Relaxed structures: Fm-3m SrF2(111) on P63/mmc CaIn2P2(0001)

1 cell of SrF2(111) on 1 of CaIn2P2(0001), with [01-1] along [11-20]; the film is strained by −1.1% and −1.1% in the plane and +1.1% along its normal. The learned potential PET-MAD placed the film on the substrate, for up to three pairs of terminations. DFT then relaxed up to 6 Å on each side of the interface, with the rest of the substrate held and the rest of the film rigid, and the same atoms of each slab alone.

The interface (3 Ca, 12 F, 6 In, 6 P and 6 Sr atoms), relaxed in r2SCAN+rVV10:
33
Lattice="4.0356 0 0 -2.0178 3.4949 0 0 0 57.6" pbc="T T F"
In 2.017 1.164 6.655
P 0.001 2.332 7.911
Ca 0.002 0.003 9.639
P 2.018 1.165 11.456
In 0 2.33 12.633
In 0 2.33 15.413
P 2.018 1.165 16.59
Ca 0 0 18.378
P 0 2.33 20.167
In 2.018 1.165 21.344
In 2.018 1.165 24.124
P 0 2.33 25.3
Ca 4.034 0.001 27.091
P 2.016 1.166 28.891
In -0.002 2.331 30.066
F 4.021 0.003 32.437
Sr 2.003 1.168 33.252
F -0.015 2.333 34.117
F 2.002 1.168 35.743
Sr -0.017 2.333 36.607
F 4.019 0.003 37.46
F -0.017 2.333 39.12
Sr 4.019 0.003 39.975
F 2.001 1.168 40.831
F 4.019 0.003 42.49
Sr 2.001 1.168 43.346
F -0.017 2.333 44.201
F 2.001 1.168 45.86
Sr -0.018 2.332 46.718
F 4.018 0.005 47.579
F -0.015 2.336 49.208
Sr 4.02 0.005 50.071
F 2.001 1.173 50.914

The strained slab of Fm-3m SrF2(111) alone (12 F and 6 Sr atoms), relaxed in r2SCAN+rVV10:
18
Lattice="4.0356 0 0 -2.0178 3.4949 0 0 0 32" pbc="T T F"
F 4.017 0.006 6.744
Sr 1.997 1.17 7.589
F -0.02 2.334 8.454
F 1.997 1.172 10.081
Sr -0.022 2.335 10.944
F 4.014 0.005 11.803
F -0.021 2.335 13.462
Sr 4.014 0.005 14.318
F 1.996 1.17 15.173
F 4.014 0.005 16.832
Sr 1.996 1.17 17.688
F -0.022 2.335 18.543
F 1.996 1.17 20.203
Sr -0.022 2.334 21.061
F 4.014 0.007 21.922
F -0.019 2.338 23.55
Sr 4.015 0.006 24.413
F 1.997 1.174 25.256
